Relaxed structures: Fm-3m Ni(100) on P4/ncc Sr3SiO5(100)

12 cells of Ni(100) on 1 of Sr3SiO5(100), with [010] along [010]; the film is strained by +3.6% and −0.5% in the plane and −1.7% along its normal. The learned potential PET-MAD placed the film on the substrate, for up to three pairs of terminations. DFT then relaxed up to 6 Å on each side of the interface, with the rest of the substrate held and the rest of the film rigid, and the same atoms of each slab alone.

The interface (Ni84O60Si12Sr36), relaxed in r2SCAN+rVV10:
192
Lattice="6.9025 0 0 0 10.7872 0 0 0 46.08" pbc="T T F"
Sr 4.729 2.333 7.137
Sr 2.176 7.723 7.136
O 2.032 5.177 7.494
O 4.874 10.574 7.496
O 2.456 0.977 7.577
O 4.451 6.366 7.574
Si 3.523 0.036 8.372
O 6.629 2.451 8.385
Si 3.382 5.429 8.371
O 0.276 7.843 8.384
Sr 6.69 5.361 8.465
Sr 0.217 10.761 8.465
O 4.118 4.04 8.82
O 2.786 9.432 8.815
Sr 2.041 2.693 9.508
Sr 4.866 8.086 9.504
O 3.978 0.961 9.649
O 2.927 6.358 9.646
Sr 5.478 2.701 10.557
Sr 1.428 8.096 10.556
O 0.696 4.364 10.717
O 6.21 9.758 10.716
O 1.068 0.925 10.998
O 5.834 6.317 10.997
Si 0.01 5.377 11.79
Si 6.894 10.771 11.79
Sr 3.45 0.064 11.872
O 3.414 3.016 11.856
Sr 3.454 5.458 11.869
O 3.488 8.409 11.857
O 5.826 0.995 12.523
O 1.076 6.388 12.523
O 6.178 4.399 12.874
O 0.725 9.792 12.874
Sr 1.28 2.697 13.078
Sr 5.623 8.09 13.078
Sr 4.731 2.697 13.97
Sr 2.172 8.09 13.97
O 2.726 0.995 14.173
O 4.176 6.388 14.173
O 2.375 4.399 14.524
O 4.527 9.792 14.524
Si 3.451 0 15.249
O 0 2.415 15.249
Sr 0 5.318 15.249
Si 3.451 5.394 15.249
O 0 7.809 15.249
Sr 0 10.712 15.249
O 4.527 4.399 15.974
O 2.375 9.792 15.974
O 4.176 0.995 16.325
O 2.726 6.388 16.325
Sr 2.172 2.697 16.529
Sr 4.731 8.09 16.529
Sr 5.623 2.697 17.421
Sr 1.28 8.09 17.421
O 0.725 4.399 17.624
O 6.178 9.792 17.624
O 1.076 0.995 17.976
O 5.826 6.388 17.976
Si 0 0 18.7
Sr 3.451 0.075 18.7
O 3.451 2.979 18.7
Si 0 5.394 18.7
Sr 3.451 5.469 18.7
O 3.451 8.372 18.7
O 5.826 0.995 19.425
O 1.076 6.388 19.425
O 6.178 4.399 19.777
O 0.725 9.792 19.777
Sr 1.28 2.697 19.98
Sr 5.623 8.09 19.98
Sr 4.731 2.697 20.872
Sr 2.172 8.09 20.872
O 2.726 0.995 21.076
O 4.176 6.388 21.076
O 2.375 4.399 21.427
O 4.527 9.792 21.427
O 6.873 2.377 22.126
Sr 0.004 5.306 22.13
O 0.03 7.771 22.125
Sr 6.899 10.699 22.13
Si 3.47 5.378 22.157
Si 3.432 10.772 22.157
O 4.579 4.397 22.842
O 2.323 9.791 22.842
O 4.128 0.949 23.271
Sr 2.112 2.675 23.305
O 2.774 6.343 23.271
Sr 4.79 8.069 23.304
Sr 5.512 2.655 24.409
Sr 1.391 8.049 24.409
O 0.592 4.376 24.462
O 6.312 9.768 24.461
O 0.948 1.123 24.932
O 5.95 6.514 24.929
O 3.322 3.062 25.378
O 3.58 8.457 25.377
Si 6.869 5.36 25.605
Si 0.03 10.754 25.606
Sr 3.309 0.065 25.662
Sr 3.591 5.458 25.661
O 5.71 0.634 26.462
Sr 1.347 2.942 26.51
O 5.974 4.355 26.538
O 1.186 6.034 26.461
Sr 5.555 8.334 26.509
O 0.926 9.749 26.539
Ni 5.938 0.745 28.484
Ni 5.961 4.282 28.529
Ni 0.953 6.139 28.484
Ni 0.93 9.676 28.531
Ni 4.219 2.499 28.762
Ni 2.671 7.892 28.762
Ni 2.587 0.706 28.872
Ni 2.608 4.297 28.913
Ni 4.303 6.099 28.872
Ni 4.281 9.691 28.912
Ni 0.876 2.461 29.023
Ni 6.013 7.854 29.023
Ni 0.802 0.635 30.421
Ni 4.352 0.709 30.431
Ni 5.978 2.487 30.407
Ni 0.81 4.328 30.407
Ni 4.369 4.284 30.438
Ni 6.087 6.028 30.42
Ni 2.538 6.102 30.432
Ni 0.911 7.881 30.407
Ni 2.521 9.677 30.439
Ni 6.079 9.722 30.407
Ni 2.63 2.494 30.506
Ni 4.258 7.887 30.506
Ni 2.577 0.685 32.142
Ni 0.843 2.486 32.127
Ni 2.577 4.295 32.141
Ni 4.312 6.078 32.143
Ni 6.046 7.879 32.127
Ni 4.312 9.688 32.141
Ni 6.032 0.696 32.162
Ni 4.322 2.489 32.176
Ni 6.041 4.279 32.163
Ni 0.856 6.09 32.162
Ni 2.567 7.883 32.176
Ni 0.848 9.673 32.163
Ni 0.856 0.691 33.855
Ni 4.307 0.691 33.855
Ni 2.582 2.489 33.855
Ni 6.033 2.489 33.855
Ni 0.856 4.286 33.855
Ni 4.307 4.286 33.855
Ni 2.582 6.084 33.855
Ni 6.033 6.084 33.855
Ni 0.856 7.882 33.855
Ni 4.307 7.882 33.855
Ni 2.582 9.68 33.855
Ni 6.033 9.68 33.855
Ni 2.582 0.691 35.559
Ni 6.033 0.691 35.559
Ni 0.856 2.489 35.559
Ni 4.307 2.489 35.559
Ni 2.582 4.286 35.559
Ni 6.033 4.286 35.559
Ni 0.856 6.084 35.559
Ni 4.307 6.084 35.559
Ni 2.582 7.882 35.559
Ni 6.033 7.882 35.559
Ni 0.856 9.68 35.559
Ni 4.307 9.68 35.559
Ni 0.856 0.691 37.264
Ni 4.307 0.691 37.264
Ni 2.582 2.489 37.264
Ni 6.033 2.489 37.264
Ni 0.856 4.286 37.264
Ni 4.307 4.286 37.264
Ni 2.582 6.084 37.264
Ni 6.033 6.084 37.264
Ni 0.856 7.882 37.264
Ni 4.307 7.882 37.264
Ni 2.582 9.68 37.264
Ni 6.033 9.68 37.264
Ni 2.582 0.691 38.968
Ni 6.033 0.691 38.968
Ni 0.856 2.489 38.968
Ni 4.307 2.489 38.968
Ni 2.582 4.286 38.968
Ni 6.033 4.286 38.968
Ni 0.856 6.084 38.968
Ni 4.307 6.084 38.968
Ni 2.582 7.882 38.968
Ni 6.033 7.882 38.968
Ni 0.856 9.68 38.968
Ni 4.307 9.68 38.968

The strained slab of Fm-3m Ni(100) alone (Ni84), relaxed in r2SCAN+rVV10:
84
Lattice="6.9025 0 0 0 10.7872 0 0 0 24" pbc="T T F"
Ni 2.582 0.684 6.934
Ni 6.033 0.684 6.934
Ni 0.856 2.482 6.934
Ni 4.307 2.482 6.934
Ni 2.582 4.28 6.934
Ni 6.033 4.28 6.934
Ni 0.856 6.078 6.934
Ni 4.307 6.078 6.934
Ni 2.582 7.876 6.934
Ni 6.033 7.876 6.934
Ni 0.856 9.673 6.934
Ni 4.307 9.673 6.934
Ni 0.856 0.684 8.57
Ni 4.307 0.684 8.57
Ni 2.582 2.482 8.57
Ni 6.033 2.482 8.57
Ni 0.856 4.28 8.57
Ni 4.307 4.28 8.57
Ni 2.582 6.078 8.57
Ni 6.033 6.078 8.57
Ni 0.856 7.876 8.57
Ni 4.307 7.876 8.57
Ni 2.582 9.674 8.57
Ni 6.033 9.674 8.57
Ni 2.582 0.684 10.296
Ni 6.033 0.684 10.296
Ni 0.856 2.482 10.296
Ni 4.307 2.482 10.296
Ni 2.582 4.28 10.296
Ni 6.033 4.28 10.296
Ni 0.856 6.078 10.296
Ni 4.307 6.078 10.296
Ni 2.582 7.876 10.296
Ni 6.033 7.876 10.296
Ni 0.856 9.674 10.296
Ni 4.307 9.674 10.296
Ni 0.856 0.684 12
Ni 4.307 0.684 12
Ni 2.582 2.482 12
Ni 6.033 2.482 12
Ni 0.856 4.28 12
Ni 4.307 4.28 12
Ni 2.582 6.078 12
Ni 6.033 6.078 12
Ni 0.856 7.876 12
Ni 4.307 7.876 12
Ni 2.582 9.674 12
Ni 6.033 9.674 12
Ni 2.582 0.684 13.704
Ni 6.033 0.684 13.704
Ni 0.856 2.482 13.704
Ni 4.307 2.482 13.704
Ni 2.582 4.28 13.704
Ni 6.033 4.28 13.704
Ni 0.856 6.078 13.704
Ni 4.307 6.078 13.704
Ni 2.582 7.876 13.704
Ni 6.033 7.876 13.704
Ni 0.856 9.674 13.704
Ni 4.307 9.674 13.704
Ni 0.856 0.684 15.409
Ni 4.307 0.684 15.409
Ni 2.582 2.482 15.409
Ni 6.033 2.482 15.409
Ni 0.856 4.28 15.409
Ni 4.307 4.28 15.409
Ni 2.582 6.078 15.409
Ni 6.033 6.078 15.409
Ni 0.856 7.876 15.409
Ni 4.307 7.876 15.409
Ni 2.582 9.674 15.409
Ni 6.033 9.674 15.409
Ni 2.582 0.684 17.114
Ni 6.033 0.684 17.114
Ni 0.856 2.482 17.114
Ni 4.307 2.482 17.114
Ni 2.582 4.28 17.114
Ni 6.033 4.28 17.114
Ni 0.856 6.078 17.114
Ni 4.307 6.078 17.114
Ni 2.582 7.876 17.114
Ni 6.033 7.876 17.114
Ni 0.856 9.674 17.114
Ni 4.307 9.674 17.114

The interface (Ni84O60Si12Sr36), relaxed in r2SCAN+rVV10:
192
Lattice="6.9025 0 0 0 10.7872 0 0 0 46.08" pbc="T T F"
Sr 1.379 2.728 6.629
Sr 2.301 7.944 7.391
O 2.42 0.86 7.505
O 4.374 6.329 7.608
O 2.122 4.748 7.667
O 4.688 10.012 7.729
Si 3.477 0.022 8.444
O 0.049 2.483 8.378
Si 3.386 5.408 8.503
O 0.256 7.854 8.454
Sr 6.663 5.446 8.639
Sr 0.043 10.716 8.596
O 2.541 9.627 9.138
O 4.21 4.302 9.347
O 4.049 0.985 9.63
O 2.734 6.494 9.559
Sr 4.805 8.144 9.589
Sr 2.24 2.716 9.797
Sr 5.567 2.67 10.514
Sr 1.348 8.122 10.693
O 0.727 4.368 10.827
O 6.169 9.777 10.833
O 1.052 0.953 11.102
O 5.871 6.356 11.081
Sr 3.472 0.047 11.912
Si 0.015 5.379 11.888
Sr 3.483 5.466 11.851
O 3.49 8.368 11.929
Si 6.893 10.784 11.895
O 3.437 2.964 11.957
O 5.826 0.995 12.612
O 1.076 6.388 12.612
O 6.178 4.399 12.963
O 0.725 9.792 12.963
Sr 1.28 2.697 13.167
Sr 5.623 8.09 13.167
Sr 4.731 2.697 14.059
Sr 2.172 8.09 14.059
O 2.726 0.995 14.262
O 4.176 6.388 14.262
O 2.375 4.399 14.614
O 4.527 9.792 14.614
Si 3.451 0 15.338
O 0 2.415 15.338
Sr 0 5.318 15.338
Si 3.451 5.394 15.338
O 0 7.809 15.338
Sr 0 10.712 15.338
O 4.527 4.399 16.063
O 2.375 9.792 16.063
O 4.176 0.995 16.415
O 2.726 6.388 16.415
Sr 2.172 2.697 16.618
Sr 4.731 8.09 16.618
Sr 5.623 2.697 17.51
Sr 1.28 8.09 17.51
O 0.725 4.399 17.713
O 6.178 9.792 17.713
O 1.076 0.995 18.065
O 5.826 6.388 18.065
Si 0 0 18.79
Sr 3.451 0.075 18.79
O 3.451 2.979 18.79
Si 0 5.394 18.79
Sr 3.451 5.469 18.79
O 3.451 8.372 18.79
O 5.826 0.995 19.514
O 1.076 6.388 19.514
O 6.178 4.399 19.866
O 0.725 9.792 19.866
Sr 1.28 2.697 20.069
Sr 5.623 8.09 20.069
Sr 4.731 2.697 20.961
Sr 2.172 8.09 20.961
O 2.726 0.995 21.165
O 4.176 6.388 21.165
O 2.375 4.399 21.516
O 4.527 9.792 21.516
O 0.056 2.429 22.207
Sr 0.009 5.364 22.18
Si 3.492 5.351 22.237
O 0.044 7.797 22.187
Sr 0.094 10.683 22.234
Si 3.423 10.777 22.245
O 4.655 4.378 22.82
O 2.348 9.747 22.925
O 4.064 0.956 23.389
O 2.771 6.213 23.434
Sr 4.822 8.095 23.473
Sr 2.146 2.856 23.825
Sr 5.654 2.582 24.154
Sr 1.404 8.024 24.46
O 6.466 9.636 24.655
O 6.154 6.58 24.899
O 0.898 1.121 24.961
O 0.384 4.21 25.357
O 3.759 3.281 25.59
O 3.603 8.434 25.59
Si 6.862 0.037 25.715
Sr 3.152 0.075 25.84
Sr 3.358 5.602 26
Si 6.815 5.608 26.028
O 5.475 0.681 26.235
Sr 5.626 8.317 26.741
O 1.076 6.5 26.782
O 0.78 10.097 26.945
Sr 5.573 2.917 27.036
O 5.625 5.401 27.163
Ni 0.985 6.815 28.84
Ni 0.749 10.414 28.91
Ni 5.897 5.089 29.105
Ni 2.601 8.666 29.199
Ni 2.534 1.459 29.283
Ni 0.819 3.234 29.332
Ni 2.558 5.004 29.335
Ni 4.269 10.456 29.32
Ni 5.969 1.443 29.418
Ni 4.192 3.234 29.442
Ni 4.206 6.868 29.35
Ni 5.934 8.646 29.434
Ni 0.84 8.628 30.846
Ni 0.815 1.419 30.927
Ni 5.989 3.29 30.922
Ni 0.756 5.077 30.867
Ni 2.453 6.844 30.894
Ni 6.024 6.826 30.877
Ni 2.463 10.437 30.859
Ni 6.026 10.435 30.948
Ni 4.215 1.426 30.969
Ni 2.482 3.249 30.998
Ni 4.27 5.074 30.951
Ni 4.194 8.66 30.959
Ni 5.971 1.456 32.641
Ni 4.248 3.256 32.643
Ni 2.502 5.066 32.631
Ni 5.975 5.061 32.646
Ni 0.786 6.857 32.633
Ni 4.245 6.858 32.623
Ni 2.498 8.641 32.642
Ni 5.982 8.634 32.619
Ni 0.803 10.43 32.643
Ni 4.23 10.433 32.637
Ni 2.508 1.446 32.659
Ni 0.775 3.258 32.652
Ni 0.789 1.455 34.341
Ni 4.24 1.455 34.341
Ni 2.514 3.253 34.341
Ni 5.965 3.253 34.341
Ni 0.789 5.051 34.341
Ni 4.24 5.051 34.341
Ni 2.514 6.849 34.341
Ni 5.965 6.849 34.341
Ni 0.789 8.647 34.341
Ni 4.24 8.647 34.341
Ni 2.514 10.444 34.341
Ni 5.965 10.444 34.341
Ni 2.514 1.455 36.046
Ni 5.965 1.455 36.046
Ni 0.789 3.253 36.046
Ni 4.24 3.253 36.046
Ni 2.514 5.051 36.046
Ni 5.965 5.051 36.046
Ni 0.789 6.849 36.046
Ni 4.24 6.849 36.046
Ni 2.514 8.647 36.046
Ni 5.965 8.647 36.046
Ni 0.789 10.444 36.046
Ni 4.24 10.444 36.046
Ni 0.789 1.455 37.75
Ni 4.24 1.455 37.75
Ni 2.514 3.253 37.75
Ni 5.965 3.253 37.75
Ni 0.789 5.051 37.75
Ni 4.24 5.051 37.75
Ni 2.514 6.849 37.75
Ni 5.965 6.849 37.75
Ni 0.789 8.647 37.75
Ni 4.24 8.647 37.75
Ni 2.514 10.444 37.75
Ni 5.965 10.444 37.75
Ni 2.514 1.455 39.455
Ni 5.965 1.455 39.455
Ni 0.789 3.253 39.455
Ni 4.24 3.253 39.455
Ni 2.514 5.051 39.455
Ni 5.965 5.051 39.455
Ni 0.789 6.849 39.455
Ni 4.24 6.849 39.455
Ni 2.514 8.647 39.455
Ni 5.965 8.647 39.455
Ni 0.789 10.444 39.455
Ni 4.24 10.444 39.455

The interface (Ni84O60Si12Sr36), relaxed in r2SCAN+rVV10:
192
Lattice="6.9025 0 0 0 10.7872 0 0 0 48" pbc="T T F"
Sr 1.399 2.707 6.943
Sr 5.506 8.101 6.947
O 2.458 0.873 7.841
O 4.458 6.255 7.842
O 2.205 4.609 8.023
O 4.707 10.009 8.025
O 0.094 2.494 8.721
O 6.808 7.885 8.723
Si 3.485 0.018 8.787
Si 3.422 5.409 8.787
Sr 6.742 5.369 9.034
Sr 0.162 10.765 9.033
O 4.326 4.336 9.632
O 2.573 9.728 9.619
O 4.144 1.005 9.913
O 2.759 6.401 9.906
Sr 2.308 2.75 10.095
Sr 4.598 8.144 10.095
Sr 5.596 2.673 10.857
Sr 1.31 8.068 10.855
O 0.75 4.361 11.185
O 6.154 9.755 11.184
O 1.023 0.96 11.416
O 5.879 6.353 11.416
Sr 3.433 0.053 12.204
Si 0.019 5.38 12.232
Sr 3.47 5.446 12.2
Si 6.884 10.774 12.232
O 3.442 2.951 12.277
O 3.46 8.347 12.277
O 5.826 0.995 12.946
O 1.076 6.388 12.946
O 6.178 4.399 13.297
O 0.725 9.792 13.297
Sr 1.28 2.697 13.5
Sr 5.623 8.09 13.5
Sr 4.731 2.697 14.392
Sr 2.172 8.09 14.392
O 2.726 0.995 14.596
O 4.176 6.388 14.596
O 2.375 4.399 14.947
O 4.527 9.792 14.947
Si 3.451 0 15.672
O 0 2.415 15.672
Sr 0 5.318 15.672
Si 3.451 5.394 15.672
O 0 7.809 15.672
Sr 0 10.712 15.672
O 4.527 4.399 16.397
O 2.375 9.792 16.397
O 4.176 0.995 16.748
O 2.726 6.388 16.748
Sr 2.172 2.697 16.952
Sr 4.731 8.09 16.952
Sr 5.623 2.697 17.844
Sr 1.28 8.09 17.844
O 0.725 4.399 18.047
O 6.178 9.792 18.047
O 1.076 0.995 18.398
O 5.826 6.388 18.398
Si 0 0 19.123
Sr 3.451 0.075 19.123
O 3.451 2.979 19.123
Si 0 5.394 19.123
Sr 3.451 5.469 19.123
O 3.451 8.372 19.123
O 5.826 0.995 19.848
O 1.076 6.388 19.848
O 6.178 4.399 20.199
O 0.725 9.792 20.199
Sr 1.28 2.697 20.403
Sr 5.623 8.09 20.403
Sr 4.731 2.697 21.295
Sr 2.172 8.09 21.295
O 2.726 0.995 21.498
O 4.176 6.388 21.498
O 2.375 4.399 21.85
O 4.527 9.792 21.85
O 6.895 2.467 22.513
O 0.007 7.862 22.513
Si 3.468 0.01 22.568
Sr 6.891 5.331 22.64
Si 3.434 5.403 22.568
Sr 0.011 10.725 22.642
O 4.477 4.423 23.369
O 2.426 9.817 23.37
O 4.212 1.024 23.609
O 2.691 6.418 23.608
Sr 2.165 2.706 23.946
Sr 4.738 8.1 23.941
Sr 5.737 2.654 24.745
Sr 1.164 8.048 24.745
O 0.724 4.358 24.889
O 6.174 9.753 24.894
O 0.834 1.039 25.074
O 6.067 6.433 25.071
Sr 3.328 0.023 25.821
Sr 3.581 5.424 25.819
Si 0.032 5.37 25.978
Si 6.87 10.763 25.982
O 3.547 2.841 26.05
O 3.358 8.232 26.051
O 1.229 6.181 26.746
O 5.674 0.786 26.755
O 5.856 4.529 26.87
O 1.047 9.92 26.871
Sr 4.888 2.68 27.934
Sr 2.018 8.071 27.932
Ni 1.392 0.084 30.838
Ni 4.821 0.093 30.846
Ni 1.385 3.675 30.843
Ni 6.553 5.481 30.835
Ni 4.816 7.287 30.847
Ni 6.567 9.066 30.848
Ni 3.119 1.893 30.87
Ni 6.545 1.894 30.869
Ni 4.824 3.683 30.907
Ni 3.107 5.484 30.855
Ni 1.388 7.281 30.904
Ni 3.102 9.072 30.89
Ni 3.104 0.091 32.501
Ni 6.559 0.084 32.485
Ni 1.378 1.883 32.496
Ni 4.833 1.876 32.507
Ni 3.092 3.685 32.506
Ni 6.57 3.689 32.5
Ni 1.374 5.471 32.495
Ni 4.836 5.491 32.499
Ni 3.116 7.274 32.508
Ni 6.545 7.276 32.499
Ni 1.371 9.087 32.505
Ni 4.842 9.078 32.498
Ni 1.378 0.09 34.224
Ni 4.833 0.085 34.223
Ni 3.104 1.885 34.225
Ni 6.558 1.885 34.222
Ni 1.379 3.682 34.23
Ni 4.832 3.684 34.218
Ni 3.105 5.48 34.224
Ni 6.557 5.482 34.225
Ni 1.379 7.279 34.218
Ni 4.832 7.28 34.23
Ni 3.107 9.077 34.221
Ni 6.556 9.077 34.226
Ni 3.106 0.087 35.924
Ni 6.557 0.087 35.924
Ni 1.38 1.885 35.924
Ni 4.831 1.885 35.924
Ni 3.106 3.683 35.924
Ni 6.557 3.683 35.924
Ni 1.38 5.481 35.924
Ni 4.831 5.481 35.924
Ni 3.106 7.279 35.924
Ni 6.557 7.279 35.924
Ni 1.38 9.077 35.924
Ni 4.831 9.077 35.924
Ni 1.38 0.087 37.629
Ni 4.831 0.087 37.629
Ni 3.106 1.885 37.629
Ni 6.557 1.885 37.629
Ni 1.38 3.683 37.629
Ni 4.831 3.683 37.629
Ni 3.106 5.481 37.629
Ni 6.557 5.481 37.629
Ni 1.38 7.279 37.629
Ni 4.831 7.279 37.629
Ni 3.106 9.077 37.629
Ni 6.557 9.077 37.629
Ni 3.106 0.087 39.333
Ni 6.557 0.087 39.333
Ni 1.38 1.885 39.333
Ni 4.831 1.885 39.333
Ni 3.106 3.683 39.333
Ni 6.557 3.683 39.333
Ni 1.38 5.481 39.333
Ni 4.831 5.481 39.333
Ni 3.106 7.279 39.333
Ni 6.557 7.279 39.333
Ni 1.38 9.077 39.333
Ni 4.831 9.077 39.333
Ni 1.38 0.087 41.038
Ni 4.831 0.087 41.038
Ni 3.106 1.885 41.038
Ni 6.557 1.885 41.038
Ni 1.38 3.683 41.038
Ni 4.831 3.683 41.038
Ni 3.106 5.481 41.038
Ni 6.557 5.481 41.038
Ni 1.38 7.279 41.038
Ni 4.831 7.279 41.038
Ni 3.106 9.077 41.038
Ni 6.557 9.077 41.038
